Relaxed surfaces of IrTc2N (P-6m2)

Miller indices refer to the conventional cell with roughly a = 2.8 Å, c = 7.1 Å. A slab's termination, or an adsorbate's site, needn't be the most stable one. Unless it was free, the lattice is the bulk crystal's, which may come from another functional.

A (0001) slab (4 Ir, 4 N and 8 Tc atoms), relaxed in r2SCAN:
16
Lattice="2.7673 0 0 0 4.7932 0 0 0 28.7747" pbc="T T F"
N 1.384 0.711 7.565
Tc 0 1.616 8.596
Tc 1.384 3.955 8.666
Ir 1.384 0.824 10.778
Ir 0 3.215 10.773
Tc 0 1.648 12.933
Tc 1.384 3.986 13.043
N 1.384 0.82 14.377
N 0 3.216 14.398
Tc 0 1.589 15.732
Tc 1.384 4.044 15.842
Ir 1.384 0.818 18.002
Ir 0 3.22 17.996
Tc 0 1.558 20.109
Tc 1.384 4.012 20.178
N 0 3.108 21.209

A (0001) slab (2 Ir, 2 N and 4 Tc atoms), relaxed in r2SCAN with the first 3 atoms held:
8
Lattice="2.7673 0 0 -1.3837 2.3966 0 0 0 27.3812" pbc="T T F"
Tc 0 1.598 12.994
N 1.384 0.799 14.387
Tc 0 1.598 15.781
N 1.384 0.799 7.472
Tc 0 1.598 8.582
Ir 1.384 0.799 10.788
Ir 1.384 0.799 17.983
Tc 0 1.598 20.07
